Relaxed structures: V(110) on LaAlO3(11−20) (rhombohedral perovskite structure)

The metal film is strained to fit the substrate, and the learned potential PET-MAD placed it. DFT then relaxed the substrate's upper half and the film's two nearest planes, with the rest of the film rigid.

The substrate's slab alone (8 Al, 8 La and 24 O atoms), relaxed in r2SCAN+rVV10:
40
Lattice="-0.0136 5.3435 0 -7.5637 0 0 0 0 28.818" pbc="T T F"
O -3.806 1.671 5.5
O -7.553 3.668 5.5
La -1.898 2.67 6.418
O -1.905 5.341 6.412
La -5.68 2.669 6.457
O -5.687 5.342 6.539
Al -3.764 0.216 6.594
Al -0.032 5.124 6.594
O -0.057 1.429 7.616
O -3.74 3.911 7.615
O -3.719 1.197 8.091
O -0.078 4.144 8.091
O -5.68 2.671 9.063
Al -7.558 2.665 9.187
Al -3.802 2.677 9.187
La -5.687 5.342 9.209
La -1.904 5.342 9.22
O -1.898 2.671 9.293
O -7.461 1.261 10.464
O -3.898 4.082 10.464
O -3.891 1.411 10.614
O -7.468 3.933 10.614
O -1.905 5.343 11.786
Al -3.795 0.005 11.891
La -5.68 2.671 11.869
La -1.899 2.671 11.858
Al -7.565 5.337 11.891
O -5.673 0 12.015
O -0.071 1.473 12.986
O -3.726 3.869 12.986
O -3.733 1.239 13.462
O -0.062 4.102 13.462
Al -0.025 2.452 14.483
O -5.68 2.67 14.538
Al -3.771 2.888 14.483
La -5.687 5.342 14.621
O -1.898 2.671 14.664
La -1.905 5.341 14.659
O -7.547 0.997 15.577
O -3.814 4.343 15.577

The strained film alone (24 V atoms), relaxed in r2SCAN+rVV10:
24
Lattice="-0.0136 5.3435 0 -7.5637 0 0 0 0 28.818" pbc="T T F"
V -3.906 0.219 17.891
V -1.387 1.11 17.891
V -6.431 2.001 17.891
V -3.913 2.891 17.891
V -1.393 3.782 17.891
V -6.438 4.672 17.891
V -0.125 0.219 19.747
V -5.17 1.11 19.747
V -2.651 2 19.747
V -0.132 2.891 19.747
V -5.176 3.782 19.747
V -2.658 4.672 19.747
V -3.908 0.219 21.732
V -1.389 1.109 21.732
V -6.433 2 21.732
V -3.914 2.891 21.732
V -1.395 3.781 21.732
V -6.44 4.672 21.732
V -0.126 0.219 23.836
V -5.17 1.109 23.836
V -2.651 2 23.836
V -0.132 2.891 23.836
V -5.177 3.781 23.836
V -2.658 4.672 23.836
